Relaxed structures from a DFT study of interstitial H next to interstitial O in La2O3 (P-3m1)

They can include metastable forms and reference structures, such as a clean host or a free molecule. Learned potentials proposed many of the starting structures, and made any amorphous part.

A periodic cell (HLa48O73, charge +2, net moment 1 μB), relaxed in HSE06:
122
Lattice="0 13.5758 0 11.757 -6.7879 0 0 -6.7879 -12.2783" pbc="T T T"
O 11.717 -11.323 -11.398
O 9.781 -7.923 -11.38
O 3.898 -4.533 -11.356
O 7.863 -4.534 -11.364
O 1.922 -1.145 -11.389
O 0.028 2.236 -11.387
O 3.94 2.31 -11.413
O 7.749 2.262 -11.417
O 1.972 5.675 -11.377
O 5.895 -7.881 -11.347
O 5.883 -1.203 -11.324
O 9.865 -1.154 -11.343
La 11.722 -9.065 -10.716
La 7.826 -9.046 -10.695
La 1.917 -5.657 -10.723
La 9.829 -5.668 -10.721
La 5.878 -5.619 -10.714
La 3.861 -2.278 -10.671
La 7.9 -2.283 -10.661
La 1.987 1.115 -10.739
La 5.829 1.091 -10.744
La 9.761 1.129 -10.73
La 0.065 4.499 -10.685
La 3.933 4.569 -10.688
O 3.916 0.035 -9.293
O 9.775 -10.213 -9.241
O 3.89 -6.796 -9.174
O 7.869 -6.795 -9.152
O 1.936 -3.382 -9.213
O 5.892 -3.404 -9.195
O 9.818 -3.391 -9.205
O 0.01 -0.008 -9.206
O 7.841 0.008 -9.235
O 1.958 3.392 -9.22
O 5.862 3.372 -9.204
O 0.018 6.809 -9.19
La 9.77 -7.894 -7.696
La 3.871 -4.499 -7.744
La 7.865 -4.528 -7.724
La 5.891 -1.164 -7.701
La 1.91 -1.118 -7.685
La 9.836 -1.134 -7.682
La 7.823 2.209 -7.735
La 0.06 2.293 -7.726
La 3.942 2.256 -7.714
La 11.719 2.272 -7.702
La 1.986 5.698 -7.682
La 5.881 5.658 -7.711
O 5.853 -5.616 -7.09
O 9.857 -5.621 -7.054
O 3.896 -2.234 -7.069
O 7.834 4.472 -7.062
O 11.712 -9.033 -7.018
O 7.862 -2.274 -7.038
O 1.984 1.131 -7.036
O 5.871 1.09 -7.047
O 9.796 1.116 -7.025
O 3.927 4.512 -7.038
O 0.041 4.553 -7.022
O 1.922 7.954 -7.026
O 7.85 -4.566 -5.255
O 3.864 -4.487 -5.295
O 5.886 -1.164 -5.255
O 7.825 2.197 -5.274
O 0.077 2.312 -5.269
O 3.952 2.254 -5.257
O 5.885 5.686 -5.304
O 9.728 -7.872 -5.233
O 1.927 -1.12 -5.238
O 9.817 -1.145 -5.232
O 11.724 2.293 -5.234
O 2.019 5.708 -5.214
La 5.811 -5.551 -4.766
La 9.926 -5.566 -4.683
La 7.832 4.398 -4.686
La 11.704 -9.013 -4.59
La 7.858 -2.276 -4.598
La 3.893 -2.23 -4.612
La 1.999 1.144 -4.593
La 5.875 1.081 -4.601
La 9.798 1.108 -4.589
La 3.95 4.484 -4.631
La 0.058 4.568 -4.586
La 1.895 7.981 -4.618
O 7.22 6.492 -3.253
O 11.748 -6.788 -3.05
O 5.864 -3.375 -3.052
O 9.769 -3.407 -3.063
O 3.923 0.02 -3.078
O 1.99 3.417 -3.081
O 9.786 3.405 -3.071
O 0.015 6.789 -3.074
O 3.917 6.778 -3.131
O 7.836 -0.003 -3.046
O 5.895 3.42 -3.044
O 2.017 10.189 -3.042
O 8.363 7.018 -2.901
H 4.547 7.096 -2.465
La 11.697 -4.545 -1.545
La 7.773 -4.428 -1.501
La 1.974 -1.099 -1.549
La 5.893 -1.069 -1.537
La 9.784 -1.131 -1.549
La 3.881 2.24 -1.537
La 7.877 2.241 -1.538
La 1.892 5.615 -1.517
La 0.035 9.014 -1.544
La 3.88 9.222 -1.51
La 5.88 5.399 -1.367
La 9.941 5.582 -1.442
O 5.772 7.774 -1.088
O 9.736 -5.674 -0.87
O 11.725 -2.278 -0.896
O 3.94 -2.176 -0.854
O 7.822 -2.237 -0.864
O 1.927 1.144 -0.896
O 9.823 1.123 -0.894
O 5.879 1.174 -0.88
O 2.007 7.9 -0.921
O 0.088 11.264 -0.86
O 3.86 4.498 -0.845
O 7.915 4.519 -0.842

A periodic cell (HLa48O73, charge +1), relaxed in HSE06:
122
Lattice="0 13.5758 0 11.757 -6.7879 0 0 -6.7879 -12.2783" pbc="T T T"
O 11.705 -11.324 -11.405
O 9.782 -7.926 -11.364
O 3.905 -4.531 -11.378
O 7.856 -4.538 -11.359
O 1.918 -1.141 -11.386
O 9.825 -1.121 -11.362
O 0.001 2.267 -11.392
O 7.728 2.252 -11.393
O 1.936 5.694 -11.38
O 5.876 -7.887 -11.344
O 5.893 -1.198 -11.317
O 3.863 2.351 -11.349
La 11.724 -9.07 -10.716
La 7.812 -9.04 -10.694
La 9.815 -5.667 -10.717
La 1.92 -5.633 -10.728
La 5.88 -5.627 -10.713
La 3.866 -2.282 -10.692
La 7.895 -2.284 -10.667
La 1.937 1.119 -10.728
La 5.773 1.104 -10.747
La 9.744 1.139 -10.738
La 0.019 4.53 -10.709
La 3.901 4.601 -10.672
O 1.965 -3.408 -9.251
O 3.896 0.014 -9.277
O 9.778 -10.22 -9.247
O 3.894 -6.788 -9.177
O 7.851 -6.797 -9.181
O 5.887 -3.428 -9.179
O 9.812 -3.369 -9.21
O 0.017 0.01 -9.229
O 7.855 -0.004 -9.194
O 1.917 3.437 -9.18
O 5.844 3.395 -9.185
O 0.006 6.813 -9.184
La 9.808 -7.918 -7.723
La 3.914 -4.527 -7.709
La 7.857 -4.532 -7.71
La 5.897 -1.163 -7.7
La 1.953 -1.119 -7.698
La 9.816 -1.123 -7.682
La 7.821 2.209 -7.731
La 0.046 2.305 -7.712
La 3.933 2.269 -7.713
La 11.738 2.25 -7.714
La 5.889 5.647 -7.697
La 1.971 5.684 -7.675
O 5.886 -5.652 -7.058
O 9.841 -5.636 -7.071
O 0.02 -2.272 -7.081
O 3.915 -2.261 -7.055
O 5.857 1.093 -7.055
O 7.844 4.484 -7.078
O 7.854 -2.276 -7.034
O 1.979 1.135 -7.046
O 9.799 1.128 -7.028
O 3.925 4.52 -7.025
O 0.022 4.56 -7.005
O 1.947 7.947 -7.019
O 9.847 -7.941 -5.345
O 5.889 -1.158 -5.254
O 1.959 -1.124 -5.256
O 7.821 2.189 -5.285
O 0.065 2.305 -5.269
O 3.944 2.258 -5.259
O 11.746 2.277 -5.256
O 5.897 5.66 -5.251
O 3.919 -4.526 -5.249
O 7.86 -4.541 -5.245
O 9.804 -1.133 -5.235
O 2.012 5.698 -5.208
La 5.888 -5.621 -4.68
La 9.894 -5.631 -4.68
La 7.865 4.436 -4.689
La 11.753 -9.039 -4.619
La 3.917 -2.254 -4.601
La 7.865 -2.271 -4.586
La 1.985 1.139 -4.598
La 5.876 1.088 -4.602
La 9.799 1.124 -4.591
La 3.944 4.478 -4.614
La 0.035 4.558 -4.579
La 1.915 7.968 -4.612
O 8.345 6.489 -3.421
O 9.78 -3.368 -3.06
O 0.006 0.016 -3.073
O 3.918 0.024 -3.079
O 1.977 3.419 -3.081
O 9.799 3.356 -3.091
O 0.008 6.795 -3.073
O 3.886 6.767 -3.107
O 1.995 10.2 -3.056
O 5.844 -3.344 -3.005
O 7.829 -0.003 -3.043
O 5.889 3.405 -3.029
O 7.237 7.043 -2.705
H 4.441 7.092 -2.384
La 11.687 -4.531 -1.561
La 1.935 -1.075 -1.553
La 11.751 2.253 -1.551
La 7.734 -4.459 -1.487
La 5.879 -1.081 -1.534
La 9.771 -1.138 -1.542
La 7.86 2.234 -1.544
La 3.89 2.256 -1.543
La 1.888 5.627 -1.513
La 9.854 5.637 -1.514
La 3.833 9.251 -1.47
La 5.916 5.452 -1.391
O 9.713 -5.652 -0.912
O 11.722 -2.274 -0.886
O 9.81 1.117 -0.883
O 1.921 1.164 -0.901
O 5.877 1.165 -0.877
O 3.862 4.517 -0.859
O 5.621 7.831 -0.921
O 1.968 7.913 -0.908
O 0.024 11.305 -0.895
O 7.812 -2.223 -0.845
O 3.903 -2.148 -0.836
O 7.907 4.488 -0.836

A periodic cell (HLa48O73, charge -1), relaxed in HSE06:
122
Lattice="0 13.5758 0 11.757 -6.7879 0 0 -6.7879 -12.2783" pbc="T T T"
O 11.751 -11.33 -11.407
O 9.793 -7.94 -11.415
O 3.888 -4.531 -11.351
O 7.869 -4.531 -11.351
O 1.93 -1.155 -11.379
O 9.827 -1.155 -11.378
O 0.006 2.246 -11.407
O 1.964 5.636 -11.415
O 5.878 -7.857 -11.283
O 3.898 2.255 -11.294
O 7.859 2.255 -11.293
O 5.878 -1.216 -11.213
La 11.735 -9.084 -10.738
La 7.834 -9.041 -10.71
La 1.95 -5.682 -10.729
La 9.807 -5.683 -10.729
La 5.878 -5.593 -10.671
La 3.877 -2.282 -10.695
La 7.88 -2.282 -10.695
La 1.938 1.101 -10.705
La 9.819 1.101 -10.705
La 0.023 4.492 -10.738
La 3.922 4.535 -10.71
La 5.879 1.102 -10.612
O 9.855 -10.164 -9.204
O 3.826 -6.789 -9.205
O 7.931 -6.789 -9.205
O 11.744 -6.789 -9.206
O 5.878 -3.484 -9.183
O 1.901 -3.413 -9.21
O 9.856 -3.413 -9.209
O 3.827 -0.001 -9.206
O 7.93 -0.002 -9.206
O 1.902 3.412 -9.204
O 5.878 3.481 -9.225
O 0.013 6.787 -9.206
La 5.878 -1.107 -7.795
La 9.807 -7.896 -7.684
La 3.922 -4.538 -7.702
La 7.835 -4.538 -7.702
La 11.734 -4.493 -7.675
La 1.936 -1.101 -7.71
La 9.821 -1.101 -7.71
La 3.879 2.28 -7.716
La 7.878 2.28 -7.716
La 5.878 5.592 -7.738
La 1.95 5.68 -7.684
La 0.022 9.083 -7.675
O 5.878 1.209 -7.196
O 5.879 -5.719 -7.129
O 3.896 -2.257 -7.117
O 7.861 -2.257 -7.117
O 3.888 4.529 -7.06
O 7.868 4.529 -7.06
O 9.795 -5.638 -6.998
O 0.006 -2.248 -7.006
O 11.751 -2.248 -7.006
O 1.931 1.155 -7.035
O 9.826 1.155 -7.034
O 1.962 7.938 -6.998
O 5.878 -0.983 -5.535
O 3.96 -4.498 -5.271
O 7.797 -4.498 -5.271
O 1.949 -1.088 -5.264
O 9.808 -1.088 -5.263
O 3.918 2.26 -5.295
O 7.838 2.26 -5.295
O 5.878 5.541 -5.313
O 9.806 -7.904 -5.243
O 11.739 -4.501 -5.215
O 1.951 5.673 -5.242
O 0.018 9.075 -5.215
La 5.879 -5.795 -4.671
La 3.927 -2.192 -4.696
La 7.829 -2.191 -4.696
La 5.878 1.154 -4.654
La 9.769 -5.629 -4.573
La 0.008 -2.235 -4.579
La 11.749 -2.235 -4.579
La 1.955 1.159 -4.581
La 9.802 1.159 -4.581
La 3.902 4.517 -4.587
La 7.855 4.517 -4.587
La 1.988 7.947 -4.573
O 5.878 -2.28 -3.349
H 5.878 -3.371 -3.069
O 9.782 -3.391 -3.071
O 0 0 -3.068
O 3.882 0.128 -3.063
O 7.874 0.128 -3.063
O 1.989 3.393 -3.067
O 5.879 3.392 -3.064
O 9.768 3.392 -3.067
O 3.876 6.654 -3.069
O 7.881 6.653 -3.069
O 0 6.788 -3.068
O 1.975 10.186 -3.073
O 5.879 -4.527 -2.78
La 11.749 -4.555 -1.555
La 1.99 -1.162 -1.561
La 9.767 -1.162 -1.561
La 1.956 5.629 -1.553
La 9.801 5.629 -1.553
La 0.007 9.021 -1.555
La 5.878 -0.99 -1.456
La 3.902 2.27 -1.546
La 7.854 2.27 -1.546
La 5.878 5.63 -1.478
La 7.82 -4.602 -1.44
La 3.938 8.974 -1.44
O 9.807 -5.7 -0.873
O 3.963 -2.292 -0.863
O 7.793 -2.292 -0.863
O 11.738 -2.289 -0.92
O 1.951 1.114 -0.893
O 9.806 1.113 -0.893
O 1.95 7.877 -0.873
O 0.019 11.287 -0.92
O 5.878 1.246 -0.818
O 3.918 4.525 -0.837
O 7.839 4.525 -0.837
O 5.879 7.763 -0.588

A periodic cell (HLa48O73, charge +2, net moment 1 μB), relaxed in DD-r2SCAN (22.5% exact exchange):
122
Lattice="0 13.59 0 11.7693 -6.795 0 0 -6.795 -12.2225" pbc="T T T"
O 3.94 2.309 -11.361
O 7.756 2.263 -11.362
O 11.726 -11.336 -11.345
O 5.895 -7.892 -11.295
O 9.786 -7.932 -11.327
O 3.898 -4.538 -11.303
O 7.866 -4.537 -11.313
O 5.883 -1.206 -11.268
O 9.87 -1.158 -11.289
O 1.92 -1.147 -11.336
O 0.024 2.237 -11.334
O 1.97 5.678 -11.322
La 11.73 -9.075 -10.664
La 1.916 -5.665 -10.671
La 9.834 -5.674 -10.669
La 5.88 -5.628 -10.66
La 1.984 1.115 -10.689
La 5.834 1.092 -10.696
La 9.77 1.127 -10.679
La 7.829 -9.056 -10.643
La 3.86 -2.283 -10.617
La 7.902 -2.287 -10.609
La 0.06 4.503 -10.632
La 3.933 4.569 -10.635
O 9.782 -10.221 -9.198
O 1.929 -3.389 -9.172
O 5.893 -3.41 -9.157
O 9.825 -3.398 -9.165
O 0.006 -0.009 -9.168
O 3.914 0.028 -9.243
O 7.844 0.003 -9.195
O 1.963 3.393 -9.18
O 5.866 3.371 -9.169
O 0.01 6.812 -9.154
O 3.893 -6.801 -9.136
O 7.867 -6.8 -9.118
La 9.778 -7.908 -7.668
La 3.87 -4.508 -7.716
La 7.868 -4.536 -7.694
La 5.891 -1.166 -7.676
La 1.91 -1.12 -7.659
La 9.84 -1.138 -7.657
La 7.827 2.211 -7.708
La 0.055 2.292 -7.7
La 3.94 2.255 -7.687
La 11.727 2.274 -7.674
La 1.984 5.699 -7.653
La 5.882 5.665 -7.682
O 5.854 -5.622 -7.062
O 11.721 -9.044 -6.991
O 9.862 -5.63 -7.031
O 7.864 -2.281 -7.013
O 3.896 -2.241 -7.044
O 1.981 1.13 -7.01
O 5.873 1.09 -7.021
O 9.801 1.115 -7.001
O 3.928 4.515 -7.013
O 7.837 4.476 -7.038
O 0.036 4.555 -6.998
O 1.919 7.957 -7
O 3.86 -4.496 -5.266
O 5.887 5.691 -5.276
O 9.733 -7.883 -5.205
O 7.853 -4.577 -5.223
O 5.888 -1.166 -5.231
O 1.926 -1.123 -5.214
O 9.822 -1.15 -5.208
O 7.83 2.198 -5.249
O 0.073 2.312 -5.246
O 3.951 2.255 -5.23
O 11.732 2.292 -5.209
O 2.018 5.71 -5.184
La 5.81 -5.556 -4.734
La 9.935 -5.576 -4.659
La 7.837 4.4 -4.661
La 11.716 -9.027 -4.565
La 7.86 -2.28 -4.575
La 3.893 -2.233 -4.59
La 1.995 1.143 -4.568
La 5.878 1.082 -4.576
La 9.803 1.105 -4.565
La 3.952 4.486 -4.607
La 0.05 4.568 -4.562
La 1.89 7.985 -4.591
O 7.224 6.493 -3.241
O 9.779 -3.412 -3.052
O 3.923 0.014 -3.063
O 1.981 3.412 -3.065
O 9.796 3.404 -3.056
O 0.006 6.794 -3.062
O 3.918 6.779 -3.116
O 11.755 -6.795 -3.042
O 5.86 -3.381 -3.046
O 7.84 -0.005 -3.039
O 5.897 3.417 -3.036
O 2.004 10.204 -3.034
O 8.362 7.021 -2.892
H 4.538 7.096 -2.449
La 11.708 -4.55 -1.546
La 7.78 -4.435 -1.503
La 1.972 -1.103 -1.549
La 5.894 -1.072 -1.538
La 9.791 -1.133 -1.549
La 3.88 2.239 -1.537
La 7.88 2.243 -1.539
La 1.889 5.619 -1.521
La 0.028 9.023 -1.546
La 3.881 9.229 -1.512
La 5.878 5.403 -1.367
La 9.948 5.585 -1.445
O 5.777 7.781 -1.087
O 9.742 -5.683 -0.874
O 11.732 -2.28 -0.898
O 3.939 -2.183 -0.857
O 7.826 -2.241 -0.869
O 1.926 1.142 -0.897
O 9.827 1.123 -0.896
O 5.881 1.174 -0.883
O 2.007 7.907 -0.929
O 0.084 11.275 -0.86
O 3.858 4.5 -0.849
O 7.917 4.528 -0.849

A periodic cell (HLa48O73, charge +1), relaxed in DD-r2SCAN (22.5% exact exchange):
122
Lattice="0 13.59 0 11.7693 -6.795 0 0 -6.795 -12.2225" pbc="T T T"
O 11.72 -11.339 -11.349
O 5.882 -7.9 -11.288
O 9.794 -7.936 -11.306
O 3.909 -4.54 -11.323
O 7.864 -4.545 -11.302
O 5.897 -1.205 -11.26
O 1.922 -1.146 -11.33
O 9.834 -1.126 -11.307
O 0.005 2.265 -11.338
O 3.871 2.347 -11.294
O 7.743 2.254 -11.336
O 1.94 5.693 -11.326
La 11.738 -9.082 -10.66
La 9.826 -5.674 -10.662
La 1.924 -5.646 -10.673
La 5.886 -5.637 -10.656
La 1.943 1.117 -10.676
La 5.787 1.102 -10.693
La 9.758 1.136 -10.684
La 0.019 4.532 -10.657
La 7.821 -9.052 -10.637
La 3.871 -2.29 -10.636
La 7.901 -2.289 -10.613
La 3.907 4.598 -10.618
O 9.791 -10.232 -9.201
O 1.964 -3.416 -9.204
O 9.828 -3.379 -9.168
O 0.019 0.007 -9.185
O 3.901 0.007 -9.227
O 7.858 -0.007 -9.158
O 3.898 -6.794 -9.135
O 7.854 -6.803 -9.141
O 5.888 -3.434 -9.141
O 1.927 3.433 -9.14
O 5.853 3.393 -9.148
O 0.007 6.812 -9.148
La 9.819 -7.93 -7.694
La 3.917 -4.537 -7.676
La 7.864 -4.541 -7.68
La 5.899 -1.166 -7.673
La 1.956 -1.124 -7.67
La 9.827 -1.13 -7.654
La 7.829 2.208 -7.704
La 0.046 2.302 -7.685
La 3.935 2.267 -7.684
La 11.75 2.251 -7.682
La 5.894 5.652 -7.666
La 1.974 5.686 -7.643
O 0.019 -2.279 -7.052
O 7.85 4.486 -7.053
O 5.892 -5.661 -7.027
O 9.851 -5.645 -7.047
O 3.918 -2.269 -7.025
O 7.862 -2.281 -7.011
O 1.981 1.132 -7.017
O 5.862 1.092 -7.027
O 9.81 1.124 -7.003
O 3.929 4.522 -6.997
O 0.024 4.562 -6.979
O 1.947 7.949 -6.988
O 9.856 -7.953 -5.32
O 7.831 2.186 -5.261
O 3.923 -4.538 -5.214
O 7.869 -4.549 -5.217
O 5.895 -1.162 -5.227
O 1.961 -1.129 -5.228
O 9.814 -1.14 -5.21
O 0.067 2.306 -5.244
O 3.947 2.257 -5.231
O 11.757 2.275 -5.225
O 2.015 5.7 -5.174
O 5.903 5.663 -5.218
La 9.906 -5.638 -4.655
La 7.873 4.434 -4.663
La 11.763 -9.05 -4.591
La 5.898 -5.631 -4.645
La 3.921 -2.259 -4.576
La 7.87 -2.276 -4.562
La 1.986 1.136 -4.572
La 5.883 1.088 -4.576
La 9.808 1.118 -4.566
La 3.95 4.479 -4.586
La 0.033 4.558 -4.553
La 1.916 7.973 -4.581
O 8.347 6.499 -3.42
O 0.003 0.012 -3.064
O 3.923 0.016 -3.062
O 1.974 3.412 -3.062
O 9.804 3.364 -3.076
O 0.003 6.797 -3.057
O 3.895 6.766 -3.089
O 5.855 -3.358 -2.997
O 9.79 -3.379 -3.046
O 7.84 -0.006 -3.033
O 5.899 3.397 -3.021
O 1.99 10.211 -3.041
O 7.254 7.042 -2.677
H 4.433 7.087 -2.358
La 11.705 -4.539 -1.56
La 1.938 -1.085 -1.552
La 11.765 2.254 -1.55
La 7.752 -4.464 -1.486
La 5.886 -1.085 -1.531
La 9.784 -1.139 -1.539
La 7.869 2.233 -1.541
La 3.894 2.25 -1.541
La 1.89 5.627 -1.513
La 9.86 5.64 -1.515
La 3.845 9.254 -1.471
La 5.92 5.452 -1.39
O 9.727 -5.661 -0.913
O 11.735 -2.28 -0.885
O 9.822 1.117 -0.882
O 1.925 1.157 -0.901
O 5.884 1.162 -0.877
O 3.865 4.516 -0.862
O 5.63 7.834 -0.918
O 1.975 7.917 -0.915
O 0.021 11.315 -0.896
O 3.91 -2.157 -0.837
O 7.822 -2.226 -0.844
O 7.913 4.49 -0.837

A periodic cell (HLa48O73, charge -1), relaxed in DD-r2SCAN (22.5% exact exchange):
122
Lattice="0 13.59 0 11.7693 -6.795 0 0 -6.795 -12.2225" pbc="T T T"
O 11.765 -11.34 -11.357
O 9.804 -7.946 -11.363
O 0.004 2.25 -11.357
O 1.965 5.644 -11.363
O 3.893 -4.532 -11.294
O 7.876 -4.532 -11.294
O 1.931 -1.154 -11.326
O 9.838 -1.154 -11.326
O 5.885 -7.864 -11.219
O 5.885 -1.211 -11.158
O 3.899 2.259 -11.237
O 7.87 2.259 -11.237
La 7.846 -9.051 -10.656
La 11.747 -9.091 -10.688
La 1.952 -5.686 -10.678
La 9.818 -5.686 -10.678
La 1.938 1.105 -10.654
La 9.831 1.105 -10.654
La 0.022 4.499 -10.688
La 3.924 4.539 -10.656
La 5.885 -5.598 -10.612
La 3.883 -2.28 -10.641
La 7.886 -2.279 -10.641
La 5.885 1.11 -10.555
O 9.866 -10.174 -9.165
O 3.831 -6.795 -9.166
O 7.939 -6.794 -9.166
O 11.754 -6.795 -9.167
O 1.902 -3.415 -9.169
O 9.867 -3.415 -9.169
O 3.83 0 -9.166
O 7.94 0 -9.166
O 1.903 3.416 -9.166
O 5.885 3.474 -9.186
O 0.016 6.795 -9.167
O 5.885 -3.474 -9.144
La 5.885 -1.113 -7.772
La 9.817 -7.904 -7.655
La 3.923 -4.541 -7.676
La 7.846 -4.541 -7.676
La 1.937 -1.103 -7.681
La 9.833 -1.103 -7.681
La 3.884 2.28 -7.691
La 7.885 2.28 -7.691
La 5.885 5.599 -7.718
La 1.952 5.686 -7.655
La 11.747 -4.498 -7.646
La 0.022 9.092 -7.646
O 5.885 1.207 -7.171
O 5.885 -5.724 -7.114
O 3.897 -2.258 -7.094
O 7.872 -2.258 -7.095
O 9.806 -5.645 -6.97
O 0.004 -2.25 -6.977
O 11.765 -2.25 -6.977
O 1.932 1.156 -7.008
O 9.838 1.156 -7.008
O 3.893 4.532 -7.038
O 7.876 4.532 -7.038
O 1.964 7.945 -6.97
O 5.885 -0.99 -5.515
O 3.966 -4.503 -5.25
O 7.804 -4.503 -5.25
O 3.923 2.261 -5.27
O 7.847 2.261 -5.27
O 5.885 5.543 -5.295
O 9.813 -7.912 -5.214
O 11.75 -4.505 -5.185
O 1.95 -1.089 -5.235
O 9.82 -1.089 -5.235
O 1.956 5.678 -5.214
O 0.019 9.085 -5.185
La 5.885 -5.805 -4.655
La 3.931 -2.195 -4.67
La 7.839 -2.195 -4.67
La 0.006 -2.236 -4.552
La 11.764 -2.236 -4.552
La 5.885 1.146 -4.631
La 1.956 1.16 -4.558
La 9.813 1.16 -4.558
La 3.91 4.517 -4.567
La 7.86 4.517 -4.567
La 9.775 -5.634 -4.547
La 1.994 7.956 -4.547
O 5.885 -2.285 -3.33
H 5.885 -3.373 -3.057
O 9.781 -3.394 -3.059
O 0 0.001 -3.056
O 3.897 0.118 -3.053
O 7.873 0.118 -3.053
O 1.99 3.397 -3.055
O 5.885 3.397 -3.053
O 9.779 3.397 -3.055
O 3.89 6.673 -3.057
O 7.879 6.673 -3.057
O 0 6.796 -3.056
O 1.988 10.196 -3.059
O 5.885 -4.528 -2.776
La 11.763 -4.559 -1.558
La 1.996 -1.162 -1.563
La 9.774 -1.162 -1.563
La 1.957 5.637 -1.553
La 9.813 5.637 -1.553
La 0.006 9.031 -1.558
La 3.91 2.279 -1.543
La 7.86 2.279 -1.543
La 5.885 5.648 -1.477
La 7.829 -4.602 -1.444
La 5.885 -0.985 -1.449
La 3.94 8.988 -1.444
O 9.819 -5.704 -0.877
O 3.969 -2.292 -0.861
O 7.8 -2.292 -0.861
O 11.749 -2.289 -0.926
O 1.957 1.117 -0.898
O 9.812 1.117 -0.898
O 1.951 7.886 -0.878
O 0.02 11.301 -0.926
O 5.885 1.253 -0.813
O 3.923 4.534 -0.839
O 7.847 4.534 -0.839
O 5.885 7.779 -0.585

A periodic cell (HLa48O73, charge +2, net moment 1 μB), relaxed in r2SCAN:
122
Lattice="0 13.632 0 11.8057 -6.816 0 0 -6.816 -12.2535" pbc="T T T"
O 11.762 -11.371 -11.374
O 9.818 -7.959 -11.355
O 1.93 -1.151 -11.365
O 0.022 2.245 -11.362
O 3.944 2.322 -11.382
O 7.779 2.264 -11.394
O 5.916 -7.919 -11.325
O 7.89 -4.556 -11.339
O 3.913 -4.549 -11.337
O 5.91 -1.206 -11.3
O 9.897 -1.158 -11.319
O 1.974 5.701 -11.349
La 7.855 -9.09 -10.674
La 11.77 -9.103 -10.69
La 1.924 -5.678 -10.697
La 9.864 -5.694 -10.695
La 5.898 -5.647 -10.686
La 1.987 1.119 -10.711
La 5.847 1.098 -10.723
La 9.798 1.131 -10.702
La 0.056 4.52 -10.661
La 3.943 4.588 -10.66
La 3.881 -2.287 -10.648
La 7.928 -2.296 -10.635
O 3.928 0.027 -9.269
O 9.81 -10.256 -9.223
O 3.909 -6.821 -9.161
O 1.939 -3.402 -9.2
O 5.909 -3.419 -9.182
O 9.858 -3.409 -9.188
O 0.006 -0.008 -9.193
O 7.869 0.005 -9.216
O 1.966 3.409 -9.199
O 5.886 3.385 -9.19
O 0.007 6.833 -9.174
O 7.891 -6.824 -9.14
La 9.812 -7.935 -7.692
La 3.887 -4.524 -7.733
La 7.892 -4.549 -7.715
La 5.911 -1.167 -7.696
La 1.921 -1.125 -7.684
La 9.871 -1.139 -7.678
La 7.85 2.222 -7.725
La 0.047 2.296 -7.717
La 3.95 2.264 -7.707
La 11.766 2.277 -7.697
La 1.988 5.714 -7.673
La 5.904 5.682 -7.706
O 5.877 -5.643 -7.077
O 3.911 -2.248 -7.061
O 7.864 4.495 -7.052
O 11.765 -9.076 -7.017
O 9.887 -5.652 -7.047
O 7.89 -2.284 -7.034
O 1.984 1.135 -7.029
O 5.889 1.096 -7.038
O 9.83 1.121 -7.018
O 3.941 4.53 -7.029
O 0.034 4.565 -7.012
O 1.928 7.979 -7.019
O 3.875 -4.511 -5.278
O 7.854 2.207 -5.258
O 0.061 2.31 -5.251
O 5.896 5.704 -5.295
O 9.779 -7.915 -5.232
O 7.879 -4.58 -5.243
O 5.908 -1.168 -5.243
O 1.936 -1.127 -5.232
O 9.852 -1.149 -5.224
O 3.958 2.262 -5.245
O 11.771 2.297 -5.224
O 2.021 5.723 -5.198
La 5.839 -5.575 -4.732
La 9.947 -5.606 -4.655
La 7.876 4.426 -4.662
La 11.762 -9.059 -4.578
La 7.887 -2.283 -4.585
La 3.909 -2.242 -4.599
La 1.997 1.143 -4.579
La 5.895 1.089 -4.585
La 9.833 1.112 -4.575
La 3.957 4.497 -4.611
La 0.043 4.579 -4.57
La 1.9 8.006 -4.602
O 7.221 6.489 -3.274
O 5.878 -3.394 -3.051
O 9.815 -3.413 -3.062
O 3.934 0.016 -3.074
O 1.987 3.423 -3.074
O 9.827 3.415 -3.069
O 0.008 6.813 -3.069
O 3.918 6.803 -3.128
O 11.799 -6.82 -3.046
O 7.864 -0.006 -3.045
O 5.911 3.417 -3.041
O 2.007 10.238 -3.044
O 8.395 7.059 -2.873
H 4.539 7.117 -2.448
La 11.75 -4.56 -1.556
La 1.973 -1.102 -1.555
La 9.821 -1.142 -1.556
La 0.025 9.054 -1.552
La 7.791 -4.464 -1.516
La 5.913 -1.08 -1.545
La 3.9 2.249 -1.545
La 7.902 2.243 -1.545
La 1.899 5.642 -1.526
La 9.97 5.606 -1.461
La 3.885 9.262 -1.514
La 5.917 5.43 -1.387
O 5.777 7.815 -1.069
O 9.782 -5.695 -0.873
O 7.85 -2.253 -0.875
O 11.774 -2.287 -0.899
O 3.948 -2.185 -0.858
O 9.858 1.124 -0.899
O 1.935 1.151 -0.9
O 5.9 1.172 -0.884
O 3.881 4.524 -0.86
O 2.008 7.934 -0.926
O 0.081 11.311 -0.863
O 7.947 4.527 -0.845
